Relaxed crystal structures

Li2CdSnSe4 (Pna21), relaxed in r2SCAN+rVV10:
{"group": "Pna2_1", "cell": {"a": 14.489, "b": 8.407, "c": 6.822}, "sites": [["Li", "4a", 0.0783, 0.2494, -0.0064], ["Li", "4a", 0.1643, 0.0037, 0.5], ["Cd", "4a", 0.1637, 0.4958, 0.5013], ["Sn", "4a", 0.0854, 0.7488, 1.0005], ["Se", "4a", 0.0776, 0.2414, 0.3676], ["Se", "4a", 0.086, 0.7586, 0.372], ["Se", "4a", 0.1636, 0.9978, 0.8719], ["Se", "4a", 0.1684, 0.4988, 0.8904]]}

K2Li2SnTe4 (Fmm2), relaxed in r2SCAN+rVV10:
{"group": "Fmm2", "cell": {"a": 12.287, "b": 12.283, "c": 7.443}, "sites": [["K", "8b", 0.25, 0.25, 0], ["Li", "8d", 0.116, 0, 0.1035], ["Sn", "4a", 0, 0, 0.519], ["Te", "8c", 0, 0.1711, 0.274], ["Te", "8d", 0.177, 0, 0.7474]]}

K2Li2SnTe4 (Ibam), relaxed in r2SCAN+rVV10:
{"group": "Ibam", "cell": {"a": 6.261, "b": 12.679, "c": 14.995}, "sites": [["K", "8j", 0.2407, 0.3855, 0], ["Li", "8g", 0, 0.2677, 0.25], ["Sn", "4a", 0, 0, 0.25], ["Te", "16k", 0.23, 0.128, 0.1368]]}
